Relaxed crystal structures

La2IrPt (P-3m1), relaxed in r2SCAN:
{"group": "P-3m1", "cell": {"a": 4.568, "c": 5.728}, "sites": [["La", "2d", "1/3", "2/3", 0.2397], ["Ir", "1a", 0, 0, 0], ["Pt", "1b", 0, 0, 0.5]]}

La5IrPb3 (P63/mcm), relaxed in r2SCAN:
{"group": "P6_3/mcm", "cell": {"a": 9.63, "c": 7.359}, "sites": [["La", "4d", "1/3", "2/3", 0], ["La", "6g", 0.2325, 0, 0.25], ["Pb", "6g", 0.5909, 0, 0.25], ["Ir", "2b", 0, 0, 0]]}

La5IrPb3 (P63/mcm), relaxed in PBE:
{"group": "P6_3/mcm", "cell": {"a": 9.712, "c": 7.273}, "sites": [["La", "4d", "1/3", "2/3", 0], ["La", "6g", 0.2334, 0, 0.25], ["Pb", "6g", 0.591, 0, 0.25], ["Ir", "2b", 0, 0, 0]]}

La3Ir2Pt (R-3c), relaxed in r2SCAN:
{"group": "R-3c", "cell": {"a": 7.872, "c": 17.196}, "sites": [["La", "18e", 0.3234, 0, 0.25], ["Ir", "12c", 0, 0, 0.3353], ["Pt", "6b", 0, 0, 0]]}

La3Ir2Au (R-3c), relaxed in r2SCAN:
{"group": "R-3c", "cell": {"a": 8.005, "c": 17.214}, "sites": [["La", "18e", 0.3125, 0, 0.25], ["Ir", "12c", 0, 0, 0.3366], ["Au", "6b", 0, 0, 0]]}

La2IrAu (P21/m), relaxed in r2SCAN:
{"group": "P2_1/m", "cell": {"a": 7.627, "b": 4.62, "c": 5.884, "beta": 91.39}, "sites": [["La", "2e", 0.1638, 0.25, 0.148], ["La", "2e", 0.7122, 0.25, 0.3669], ["Ir", "2e", 0.0507, 0.25, 0.6749], ["Au", "2e", 0.5383, 0.25, 0.8554]]}

La2IrAu (P21/m), relaxed in r2SCAN:
{"group": "P2_1/m", "cell": {"a": 8.172, "b": 4.496, "c": 6.093, "beta": 111.2}, "sites": [["La", "2e", 0.1636, 0.25, 0.7189], ["La", "2e", 0.7149, 0.25, 0.7435], ["Ir", "2e", 0.0439, 0.25, 0.1956], ["Au", "2e", 0.54, 0.25, 0.1716]]}

La2IrAu (Pbcm), relaxed in r2SCAN:
{"group": "Pbcm", "cell": {"a": 8.194, "b": 11.538, "c": 4.412}, "sites": [["La", "4d", 0.1046, 0.1127, 0.25], ["La", "4d", 0.6519, 0.1152, 0.25], ["Ir", "4d", 0.1266, 0.8482, 0.25], ["Au", "4d", 0.6219, 0.8353, 0.25]]}

La2IrAu (Pmc21), relaxed in r2SCAN:
{"group": "Pmc2_1", "cell": {"a": 4.562, "b": 5.966, "c": 15.265}, "sites": [["La", "2a", 0, 0.5047, 0.082], ["La", "2b", 0.5, 0.2162, 0.9195], ["La", "2a", 0, 0.2656, 0.3562], ["La", "2b", 0.5, 0.9848, 0.1446], ["Ir", "2a", 0, 0.0322, 0.0257], ["Ir", "2b", 0.5, 0.6861, 0.9758], ["Au", "2a", 0, 0.7746, 0.2716], ["Au", "2b", 0.5, 0.4796, 0.2317]]}
